Relaxed structures from a DFT study of these cases:
- an O vacancy with added 2 F near the interface of amorphous HfO2 on amorphous InGa3Zn2O8
- an O vacancy near the interface of amorphous HfO2 on amorphous InGa3Zn2O8

They can include metastable forms and reference structures, such as a clean host or a free molecule. Learned potentials proposed many of the starting structures, and made any amorphous part.

A periodic cell (F2Ga30Hf40In10O159Zn20, charge +2), relaxed in r2SCAN:
261
Lattice="11 0 0 0 11 0 0 0 25.96" pbc="T T T"
O 6.349 8.377 0.015
Ga 0.896 4.843 0.207
O 0.633 1.315 0.349
Ga 1.833 9.343 0.544
O 4.545 5.736 0.738
O 4.298 10.982 0.654
O 0.552 8.043 0.827
O 3.475 8.452 0.896
Zn 4.766 1.886 0.979
O 10.289 5.835 0.963
In 9.73 2.441 1.073
O 7.684 9.952 1.347
Zn 7.27 0.842 1.732
O 1.854 5.498 1.695
O 7.192 5.864 1.713
Zn 7.096 7.954 1.785
In 9.812 9.805 1.822
O 1.057 10.36 1.925
Ga 1.4 1.29 2.106
Zn 5.723 4.564 2.086
Ga 4.508 9.766 2.084
O 3.157 2.019 2.162
O 6.233 2.603 2.151
Ga 0.533 6.763 2.28
O 9.008 7.783 2.331
O 0.584 3.03 2.364
O 9.33 0.849 2.45
O 8.886 3.713 2.545
Ga 8.909 5.599 2.53
In 3.489 6.758 2.453
Zn 2.641 3.827 2.7
O 5.245 8.075 2.848
O 5.78 0.057 2.973
O 1.729 7.863 3.148
O 4.251 4.878 3.376
O 3.362 10.163 3.478
O 10.595 5.796 3.566
Zn 4.055 1.009 3.69
Zn 7.578 2.834 3.651
Ga 1.519 9.67 3.722
Ga 0.161 4.058 3.878
O 1.165 0.755 4.044
O 10.295 9.626 3.968
O 8.171 6.031 4.288
In 10.068 0.775 4.488
In 9.04 7.942 4.494
Ga 6.729 10.64 4.477
O 1.894 4.246 4.559
Ga 5.437 7.875 4.708
O 7.086 8.878 4.699
O 3.462 6.888 4.846
O 7.991 0.982 4.91
O 10.205 2.947 4.994
O 6.62 3.522 5.131
O 3.668 2.003 5.228
Ga 3.459 5.045 5.153
Ga 7.199 5.18 5.549
O 1.61 9.329 5.579
O 5.865 6.413 5.698
O 5.833 0.247 5.969
In 1.878 1.29 5.986
Zn 5.037 2.912 6.149
Ga 2.73 8.012 6.087
O 4.545 8.681 6.328
O 10.786 0.325 6.521
O 9.693 7.899 6.458
Ga 7.415 1.135 6.747
Zn 10.998 9.297 6.653
Ga 10.361 3.384 6.768
O 4.054 4.529 6.837
Ga 4.697 10.372 7.095
O 10.455 5.136 7.231
O 0.997 2.68 7.277
O 7.872 5.176 7.288
O 3.011 0.075 7.359
Zn 5.598 7.192 7.402
O 8.995 2.301 7.526
O 6.222 2.311 7.595
Ga 9.059 6.607 7.612
O 1.976 7.393 7.643
O 8.249 10.738 7.72
Ga 9.876 0.585 8.153
Zn 0.869 5.853 8.186
O 7.341 7.616 8.21
O 0.346 9.803 8.613
O 5.728 10.37 8.619
In 7.628 3.596 8.684
Ga 4.14 4.682 8.768
Ga 7.42 9.39 8.797
Ga 2.134 10.386 8.839
O 4.489 6.658 8.893
Zn 1.655 2.671 9.003
Zn 5.321 1.605 9.161
O 3.685 2.892 9.158
O 10.155 6.863 9.19
Ga 2.76 7.399 9.389
O 3.389 9.172 9.429
O 2.303 5.468 9.522
O 5.942 4.6 9.598
O 1.824 0.81 9.906
O 9.848 1.002 9.954
Ga 10.69 8.664 9.974
O 8.904 9.263 10.03
O 7.04 2.004 10.089
In 6.249 6.614 10.198
O 8.767 4.148 10.451
O 6.374 8.814 10.476
Ga 4.805 9.872 10.488
O 4.538 0.682 10.587
O 1.309 7.855 10.597
Ga 9.497 5.857 10.662
O 1.099 3.183 10.756
Ga 8.284 0.955 10.955
Zn 0.423 0.403 11.094
In 3.134 2.077 11.245
O 8.085 6.836 11.192
Ga 1.781 4.905 11.325
Zn 7.108 3.47 11.574
O 10.946 5.359 11.633
Ga 7.937 8.748 11.613
O 3.431 4.101 11.709
O 10.961 9.58 11.826
O 5.067 6.628 11.928
In 10.183 3.19 12.055
O 4.366 9.387 12.24
O 7.961 10.61 12.18
O 8.254 2.104 12.457
Ga 1.041 8.093 12.521
O 10.767 1.222 12.69
Ga 4.637 5.03 12.66
O 2.044 6.353 12.806
O 2.538 1.093 12.949
F 5.452 0.939 12.995
O 6.034 3.906 13.032
Zn 5.569 8.115 13.093
Zn 9.834 10.528 13.16
O 7.472 8.286 13.343
O 0.982 3.668 13.378
O 10.455 7.398 13.352
Zn 3.683 10.614 13.44
O 9.418 4.478 13.642
Hf 0.195 5.544 13.844
Hf 7.131 0.894 14.028
O 1.928 8.583 14.144
Hf 1.159 1.865 14.216
Zn 8.832 7.382 14.45
O 4.319 5.26 14.493
Hf 3.153 6.962 14.715
O 8.698 10.825 14.747
O 4.935 8.007 14.919
O 7.466 2.548 15.127
O 0.45 0.026 15.224
O 10.269 2.366 15.208
Hf 5.823 3.949 15.155
F 4.818 2.088 15.294
O 1.643 5.732 15.323
O 3.216 10.571 15.252
O 6.022 10.705 15.378
Hf 9.063 4.024 15.643
O 7.249 5.235 15.621
O 10.091 5.843 15.649
O 2.228 2.401 15.771
O 8.076 7.978 16.099
Hf 1.571 9.536 16.066
Hf 9.767 0.716 16.16
Hf 6.261 8.852 16.326
Hf 4.372 0.478 16.623
O 2.744 7.763 16.605
O 0.034 8.115 16.695
Hf 0.674 6.196 17.032
O 0.072 3.967 17.078
O 5.447 4.049 17.139
Hf 1.893 3.109 17.516
O 5.554 7.263 17.541
O 8.466 4.261 17.614
O 10.261 10.343 17.59
O 6.005 1.207 17.711
O 4.942 9.771 17.717
O 2.469 10.442 17.657
Hf 6.871 5.635 17.781
Hf 9.191 8.495 17.772
O 9.415 1.769 17.893
O 7.545 9.728 17.911
O 2.274 5.051 18
O 3.557 1.93 18.051
Hf 3.744 8.075 18.411
O 0.967 1.712 18.659
O 8.273 6.859 18.66
Hf 5.378 2.869 18.835
Hf 10.005 3.627 18.823
O 10.769 5.781 18.864
O 1.713 7.631 19.029
Hf 6.579 0.025 19.301
Hf 10.201 0.457 19.28
Hf 2.744 0.482 19.454
O 6.141 4.806 19.471
O 10.15 8.414 19.597
O 3.9 6.497 19.683
O 7.021 2.112 19.856
Hf 1.815 5.711 19.918
O 3.405 9.462 20.027
O 4.719 0.93 20.072
O 0.845 3.911 20.173
O 8.855 4.534 20.202
O 0.892 10.709 20.167
O 8.479 10.832 20.175
O 4.249 3.446 20.447
Hf 9.483 6.484 20.419
O 9.895 2.139 20.495
Hf 0.948 8.747 20.59
O 6.235 9.765 20.961
O 2.394 1.654 21.168
Hf 4.8 5.324 21.177
Hf 7.709 3.276 21.341
O 0.428 6.755 21.291
O 8.115 7.685 21.338
Hf 0.605 2.423 21.524
O 2.707 5.598 21.737
Hf 4.441 9.046 21.849
Hf 8.186 9.627 21.838
Hf 4.269 2.018 22.019
O 6.674 4.888 22.023
O 5.365 7.186 22.023
O 10.34 9.494 21.97
O 2.355 8.412 22.126
O 9.162 5.653 22.427
O 6.275 2.147 22.528
O 4.235 10.955 22.517
O 4.277 3.981 22.912
Hf 7.287 6.662 22.939
O 8.736 2.825 23.019
O 0.508 3.558 23.127
Hf 1.676 6.748 23.09
O 0.461 0.978 23.208
O 7.294 8.69 23.529
O 8.726 10.774 23.521
Hf 10.733 10.187 23.78
Hf 9.655 4.427 23.939
O 3.202 1.716 24.039
O 0.363 8.207 23.968
O 4.339 8.916 24.009
Hf 7.122 2.189 24.426
O 3.149 6.36 24.412
O 0.359 5.803 24.541
O 5.842 5.96 24.479
Hf 3.939 10.852 24.549
O 6.085 0.299 24.674
Hf 1.293 2.197 24.655
O 8.558 6.453 24.707
Hf 4.17 4.477 24.8
O 1.925 10.274 24.933
Hf 7.532 9.975 25.148
O 8.075 3.869 25.177
O 5.447 2.997 25.416
Hf 10.225 7.362 25.397
Hf 4.676 7.452 25.351
O 10.711 3.495 25.532
O 2.361 3.827 25.485
O 9.633 9.415 25.54
Zn 7.218 5.455 25.82
O 8.198 1.209 25.914

A periodic cell (F2Ga30Hf40In10O159Zn20, charge +3, net moment 1 μB), relaxed in r2SCAN:
261
Lattice="11 0 0 0 11 0 0 0 25.96" pbc="T T T"
O 6.371 8.364 0.04
Ga 0.903 4.817 0.22
O 0.636 1.298 0.36
Ga 1.838 9.326 0.557
O 4.552 5.714 0.728
O 4.304 10.968 0.656
O 0.503 8.071 0.877
O 3.477 8.429 0.891
Zn 4.765 1.876 0.987
O 10.297 5.816 0.967
In 9.754 2.413 1.095
O 7.666 9.944 1.33
Zn 7.261 0.842 1.738
O 1.864 5.492 1.691
O 7.199 5.839 1.709
Zn 7.089 7.903 1.799
In 9.85 9.762 1.819
O 1.091 10.357 1.937
Ga 1.418 1.281 2.119
O 6.239 2.588 2.147
Zn 5.731 4.543 2.101
Ga 4.517 9.755 2.087
O 3.169 2.012 2.171
Ga 0.551 6.747 2.297
O 8.975 7.784 2.322
O 9.316 0.793 2.44
O 0.59 3.019 2.369
O 8.886 3.683 2.548
Ga 8.912 5.566 2.542
In 3.501 6.745 2.461
Zn 2.66 3.815 2.723
O 5.255 8.064 2.843
O 5.801 0.049 2.962
O 1.751 7.853 3.147
O 4.263 4.882 3.382
O 3.389 10.147 3.494
O 10.593 5.785 3.563
Zn 4.061 0.996 3.711
Zn 7.578 2.819 3.668
Ga 1.538 9.66 3.732
Ga 0.175 4.048 3.89
O 1.168 0.741 4.047
O 10.304 9.6 3.958
O 8.167 6.024 4.28
In 10.07 0.756 4.488
In 9.031 7.936 4.499
Ga 6.734 10.637 4.484
O 1.903 4.268 4.558
Ga 5.425 7.879 4.715
O 7.081 8.875 4.696
O 7.992 0.987 4.9
O 3.47 6.896 4.857
O 10.23 2.932 5.003
O 6.604 3.526 5.121
O 3.648 2.002 5.229
Ga 3.468 5.054 5.168
Ga 7.19 5.178 5.544
O 1.614 9.321 5.584
O 5.862 6.415 5.697
O 5.825 0.255 5.959
In 1.87 1.281 6
Zn 5.022 2.908 6.147
Ga 2.736 8.011 6.108
O 4.547 8.688 6.338
O 10.779 0.311 6.508
O 9.685 7.901 6.459
Ga 7.409 1.152 6.744
Zn 0.003 9.287 6.661
Ga 10.372 3.379 6.781
O 4.049 4.527 6.85
Ga 4.694 10.383 7.096
O 10.451 5.133 7.239
O 0.989 2.649 7.316
O 7.858 5.192 7.284
O 3.003 0.07 7.38
Zn 5.595 7.186 7.404
O 8.986 2.304 7.511
O 6.212 2.321 7.587
Ga 9.049 6.614 7.614
O 1.97 7.4 7.66
O 8.239 10.747 7.709
Ga 9.871 0.589 8.136
Zn 0.862 5.854 8.197
O 7.322 7.633 8.224
O 0.341 9.821 8.616
O 5.714 10.409 8.624
In 7.62 3.607 8.668
Ga 4.142 4.676 8.782
Ga 7.394 9.415 8.795
O 4.479 6.65 8.888
Ga 2.135 10.378 8.865
Zn 1.687 2.636 9.035
Zn 5.308 1.599 9.155
O 3.699 2.887 9.196
O 10.14 6.881 9.185
Ga 2.756 7.394 9.408
O 2.298 5.464 9.539
O 3.389 9.166 9.469
O 5.945 4.612 9.631
O 9.855 1.02 9.933
O 1.855 0.79 9.961
Ga 10.665 8.678 9.963
O 8.877 9.287 10.023
O 7.03 2.02 10.061
In 6.237 6.642 10.2
O 8.771 4.165 10.421
O 6.343 8.841 10.494
Ga 4.776 9.883 10.54
O 4.556 0.693 10.615
O 1.287 7.868 10.591
Ga 9.477 5.873 10.652
O 1.08 3.168 10.77
Ga 8.281 0.981 10.908
Zn 0.405 0.417 11.097
O 8.072 6.858 11.198
In 3.153 2.041 11.338
Ga 1.756 4.881 11.323
Zn 7.064 3.506 11.525
O 10.932 5.387 11.629
Ga 7.918 8.772 11.61
O 3.4 4.086 11.757
O 10.92 9.581 11.813
O 4.985 6.718 11.891
In 10.169 3.202 12.017
O 7.944 10.653 12.149
O 4.355 9.491 12.32
O 8.248 2.147 12.408
Ga 1.007 8.101 12.506
Ga 4.601 5.106 12.618
O 10.736 1.228 12.693
O 2.015 6.38 12.816
F 5.499 1.186 12.933
O 2.5 1.038 13.022
O 6.058 4.065 12.994
Zn 5.551 8.166 13.095
Zn 9.82 10.524 13.152
O 7.448 8.328 13.344
O 0.943 3.673 13.373
O 10.452 7.428 13.414
O 9.38 4.489 13.613
Zn 3.278 10.352 13.601
Hf 0.162 5.546 13.828
Hf 7.169 0.957 13.889
O 1.959 8.701 14.066
Hf 1.11 1.877 14.225
Zn 8.784 7.411 14.429
O 4.293 5.34 14.463
Hf 3.105 7.008 14.692
O 8.676 10.829 14.724
O 4.886 8.075 14.919
O 7.404 2.603 15.052
Hf 5.791 4.034 15.089
O 0.427 0.045 15.249
F 4.739 2.215 15.187
O 10.201 2.364 15.217
O 1.622 5.747 15.302
O 6.028 10.76 15.295
O 3.101 10.587 15.518
Hf 8.988 4.012 15.582
O 7.216 5.301 15.605
O 10.074 5.779 15.649
O 2.178 2.483 15.758
O 8.032 7.958 16.112
Hf 9.729 0.697 16.151
Hf 1.416 9.526 16.238
Hf 6.235 8.886 16.295
Hf 4.547 0.598 16.454
O 2.666 7.772 16.583
O 10.965 8.012 16.743
Hf 0.622 6.09 17.005
O 0.059 3.918 17.131
O 5.447 4.06 17.109
Hf 1.887 3.052 17.544
O 5.508 7.344 17.54
O 10.325 10.296 17.547
O 8.415 4.251 17.588
O 4.886 9.876 17.648
O 6.071 1.256 17.705
Hf 6.843 5.681 17.731
Hf 9.156 8.473 17.784
O 9.397 1.712 17.913
O 7.535 9.76 17.888
O 3.564 1.839 18.003
O 2.257 5.008 18.012
O 2.251 10.034 17.958
Hf 3.677 8.24 18.331
O 1.006 1.573 18.625
O 8.264 6.847 18.663
Hf 5.372 2.885 18.814
Hf 9.925 3.579 18.808
O 10.769 5.76 18.901
O 1.798 7.568 19.166
Hf 6.604 0.06 19.308
Hf 10.239 0.397 19.272
O 6.037 4.91 19.435
Hf 2.773 0.424 19.456
O 3.97 6.51 19.617
O 10.162 8.415 19.599
O 7.025 2.162 19.856
Hf 1.735 5.611 19.912
O 4.753 0.939 20.062
O 3.498 9.461 20.086
O 0.821 3.813 20.152
O 8.809 4.52 20.186
O 8.498 10.817 20.177
O 0.885 10.725 20.304
O 4.242 3.439 20.431
Hf 9.472 6.454 20.433
O 9.887 2.09 20.482
Hf 0.937 8.735 20.633
O 6.263 9.774 20.965
O 2.423 1.623 21.149
Hf 4.827 5.292 21.202
O 0.407 6.716 21.33
O 8.12 7.659 21.347
Hf 7.75 3.235 21.385
Hf 0.602 2.315 21.529
O 2.763 5.678 21.655
Hf 8.194 9.607 21.84
Hf 4.494 9.045 21.868
Hf 4.281 2.004 22.013
O 6.684 4.849 22.018
O 5.377 7.161 22.016
O 10.334 9.422 22.015
O 2.351 8.424 22.154
O 9.146 5.593 22.426
O 6.29 2.139 22.538
O 4.27 10.954 22.531
O 4.264 3.978 22.901
Hf 7.292 6.635 22.944
O 8.774 2.76 23.048
O 0.523 3.507 23.103
Hf 1.683 6.76 23.096
O 0.467 0.937 23.221
O 7.268 8.672 23.519
O 8.729 10.754 23.52
Hf 10.743 10.151 23.807
Hf 9.68 4.388 23.938
O 3.205 1.704 24.034
O 0.406 8.185 24.017
O 4.353 8.906 24.029
Hf 7.125 2.165 24.439
O 3.163 6.344 24.401
O 0.365 5.775 24.539
O 5.853 5.947 24.475
Hf 3.938 10.841 24.558
O 6.09 0.285 24.679
Hf 1.3 2.174 24.661
O 8.562 6.456 24.704
Hf 4.173 4.455 24.805
O 1.926 10.262 24.945
Hf 7.535 9.956 25.122
O 8.082 3.856 25.162
O 5.451 2.979 25.412
Hf 10.229 7.324 25.415
Hf 4.679 7.43 25.355
O 10.72 3.471 25.537
O 2.366 3.808 25.485
O 9.623 9.389 25.537
Zn 7.229 5.433 25.817
O 8.195 1.181 25.938

A periodic cell (F2Ga30Hf40In10O159Zn20, charge +4), relaxed in r2SCAN:
261
Lattice="11 0 0 0 11 0 0 0 25.96" pbc="T T T"
O 6.365 8.348 0.018
Ga 0.9 4.826 0.218
O 0.624 1.306 0.357
Ga 1.834 9.334 0.549
O 4.553 5.717 0.731
O 4.299 10.978 0.657
O 0.525 8.056 0.858
O 3.476 8.439 0.891
Zn 4.763 1.882 0.986
O 10.294 5.822 0.972
In 9.729 2.43 1.083
O 7.666 9.936 1.354
Zn 7.261 0.824 1.739
O 1.864 5.495 1.697
O 7.201 5.856 1.708
Zn 7.101 7.94 1.785
In 9.827 9.786 1.82
O 1.075 10.361 1.929
Ga 1.404 1.287 2.114
O 6.242 2.595 2.149
Zn 5.729 4.558 2.088
Ga 4.51 9.761 2.083
O 3.162 2.018 2.172
Ga 0.545 6.753 2.291
O 8.99 7.776 2.331
O 9.322 0.826 2.446
O 0.588 3.031 2.37
Ga 8.915 5.588 2.54
In 3.502 6.752 2.452
O 8.881 3.7 2.555
Zn 2.649 3.826 2.709
O 5.252 8.072 2.842
O 5.785 0.06 2.973
O 1.745 7.864 3.144
O 4.262 4.877 3.38
O 3.376 10.155 3.488
O 10.6 5.791 3.573
Zn 4.047 1.001 3.703
Zn 7.579 2.815 3.67
Ga 1.522 9.673 3.73
Ga 0.174 4.054 3.896
O 1.167 0.748 4.046
O 10.302 9.612 3.958
O 8.174 6.026 4.29
In 10.067 0.767 4.485
In 9.034 7.944 4.501
Ga 6.728 10.643 4.487
O 1.911 4.247 4.564
Ga 5.434 7.885 4.707
O 7.083 8.882 4.703
O 3.453 6.893 4.846
O 7.988 0.992 4.903
O 10.227 2.939 5.008
O 6.616 3.514 5.146
O 3.653 1.986 5.244
Ga 3.473 5.054 5.165
Ga 7.19 5.18 5.547
O 1.613 9.33 5.584
O 5.848 6.408 5.683
O 5.827 0.263 5.97
In 1.86 1.267 6.005
Zn 5.026 2.902 6.149
Ga 2.733 8.015 6.1
O 4.548 8.686 6.331
O 10.777 0.314 6.51
O 9.688 7.902 6.462
Ga 7.414 1.152 6.747
Zn 0.002 9.29 6.66
Ga 10.372 3.378 6.785
O 4.057 4.518 6.847
Ga 4.695 10.379 7.097
O 0.989 2.646 7.321
O 10.45 5.129 7.255
O 7.853 5.198 7.289
O 3.007 0.07 7.384
Zn 5.6 7.187 7.393
O 8.981 2.305 7.516
O 6.205 2.321 7.606
Ga 9.056 6.612 7.614
O 1.978 7.398 7.656
O 8.24 10.749 7.716
Ga 9.875 0.586 8.141
Zn 0.871 5.855 8.194
O 7.321 7.632 8.227
O 0.343 9.82 8.617
O 5.716 10.407 8.63
In 7.631 3.613 8.675
Ga 4.15 4.676 8.78
Ga 7.399 9.414 8.795
O 4.492 6.647 8.884
Ga 2.138 10.377 8.867
Zn 1.696 2.634 9.034
Zn 5.314 1.595 9.16
O 3.703 2.884 9.196
O 10.143 6.881 9.189
Ga 2.768 7.393 9.4
O 2.313 5.462 9.536
O 3.395 9.167 9.47
O 5.952 4.603 9.638
O 9.858 1.019 9.938
O 1.851 0.789 9.962
Ga 10.668 8.671 9.96
O 8.881 9.292 10.024
O 7.033 2.008 10.076
In 6.248 6.639 10.191
O 8.776 4.156 10.428
O 6.349 8.839 10.503
Ga 4.783 9.883 10.543
O 4.553 0.695 10.605
O 1.296 7.862 10.585
Ga 9.488 5.864 10.653
O 1.113 3.166 10.775
Ga 8.29 0.953 10.92
Zn 0.405 0.392 11.096
O 8.084 6.856 11.194
In 3.152 2.034 11.345
Ga 1.784 4.89 11.325
Zn 7.069 3.48 11.536
O 10.945 5.368 11.621
Ga 7.932 8.767 11.611
O 3.423 4.076 11.756
O 10.921 9.568 11.816
O 5.008 6.703 11.893
In 10.183 3.192 12.014
O 7.944 10.636 12.17
O 4.355 9.467 12.32
O 8.26 2.133 12.405
Ga 1.022 8.085 12.493
Ga 4.62 5.093 12.63
O 10.739 1.218 12.688
O 2.028 6.358 12.806
F 5.507 1.187 12.915
O 2.487 0.99 13.011
O 6.077 4.051 13.003
Zn 5.562 8.149 13.089
Zn 9.835 10.509 13.181
O 7.463 8.29 13.343
O 0.957 3.646 13.37
O 10.469 7.412 13.404
O 9.399 4.466 13.615
Zn 3.288 10.323 13.59
Hf 0.178 5.525 13.827
Hf 7.142 0.926 13.929
O 1.983 8.684 14.046
Hf 1.111 1.855 14.248
O 4.308 5.322 14.471
Zn 8.813 7.38 14.46
Hf 3.114 6.99 14.705
O 8.668 10.811 14.734
O 4.895 8.06 14.909
O 7.425 2.577 15.066
Hf 5.803 4.005 15.104
O 0.408 0.019 15.232
F 4.767 2.173 15.213
O 10.221 2.346 15.215
O 1.621 5.739 15.3
O 6.006 10.739 15.299
O 3.079 10.593 15.467
Hf 9.015 4.005 15.603
O 7.233 5.271 15.608
O 10.07 5.793 15.633
O 2.189 2.479 15.756
O 8.03 7.948 16.116
Hf 9.718 0.691 16.161
Hf 1.407 9.522 16.249
Hf 6.229 8.859 16.314
Hf 4.521 0.555 16.497
O 2.665 7.77 16.584
O 10.949 8.029 16.717
Hf 0.628 6.114 17.014
O 0.063 3.932 17.103
O 5.443 4.059 17.114
Hf 1.895 3.076 17.54
O 5.518 7.314 17.535
O 8.438 4.254 17.592
O 10.336 10.307 17.556
O 6.062 1.241 17.7
Hf 6.856 5.669 17.735
O 4.885 9.839 17.657
Hf 9.155 8.482 17.788
O 9.401 1.728 17.907
O 7.539 9.765 17.883
O 2.272 10.115 17.91
O 3.561 1.845 18
O 2.254 5.032 17.993
Hf 3.671 8.162 18.382
O 0.996 1.622 18.637
O 8.256 6.855 18.667
Hf 5.378 2.877 18.817
Hf 9.96 3.601 18.813
O 10.757 5.764 18.881
O 1.706 7.617 19.087
Hf 6.6 0.052 19.315
Hf 10.231 0.423 19.279
O 6.095 4.854 19.435
Hf 2.761 0.44 19.457
O 10.136 8.425 19.606
O 3.879 6.503 19.655
O 7.022 2.139 19.861
Hf 1.79 5.683 19.908
O 4.743 0.938 20.06
O 0.844 3.863 20.145
O 3.465 9.457 20.073
O 8.808 4.529 20.181
O 8.495 10.825 20.178
O 0.882 10.729 20.275
O 4.242 3.446 20.42
Hf 9.479 6.466 20.425
O 9.896 2.119 20.482
Hf 0.928 8.746 20.626
O 6.255 9.771 20.964
O 2.414 1.638 21.151
Hf 4.798 5.328 21.153
O 0.415 6.735 21.312
O 8.121 7.667 21.35
Hf 7.726 3.254 21.372
Hf 0.611 2.376 21.517
O 2.727 5.608 21.717
Hf 8.192 9.614 21.844
Hf 4.47 9.045 21.862
Hf 4.273 2.01 22.005
O 6.667 4.873 21.991
O 5.37 7.172 22.018
O 10.332 9.447 22.006
O 2.353 8.405 22.14
O 9.149 5.596 22.41
O 6.276 2.151 22.539
O 4.256 10.957 22.521
O 4.269 3.983 22.894
Hf 7.278 6.639 22.934
O 8.745 2.789 23.045
O 0.513 3.529 23.116
Hf 1.672 6.748 23.1
O 0.46 0.956 23.211
O 7.282 8.673 23.529
O 8.722 10.76 23.529
Hf 10.736 10.171 23.801
Hf 9.663 4.401 23.95
O 3.202 1.715 24.029
O 0.388 8.196 24.006
O 4.339 8.913 24.022
Hf 7.118 2.17 24.439
O 3.154 6.345 24.41
O 0.358 5.785 24.545
O 5.846 5.947 24.471
Hf 3.939 10.853 24.551
O 6.085 0.287 24.678
Hf 1.294 2.18 24.652
O 8.569 6.427 24.688
Hf 4.163 4.462 24.8
O 1.919 10.28 24.943
Hf 7.529 9.957 25.142
O 8.078 3.85 25.191
Hf 4.674 7.441 25.348
O 5.443 2.986 25.415
Hf 10.225 7.339 25.41
O 10.717 3.479 25.539
O 2.361 3.813 25.488
O 9.62 9.396 25.546
Zn 7.216 5.44 25.814
O 8.186 1.186 25.937
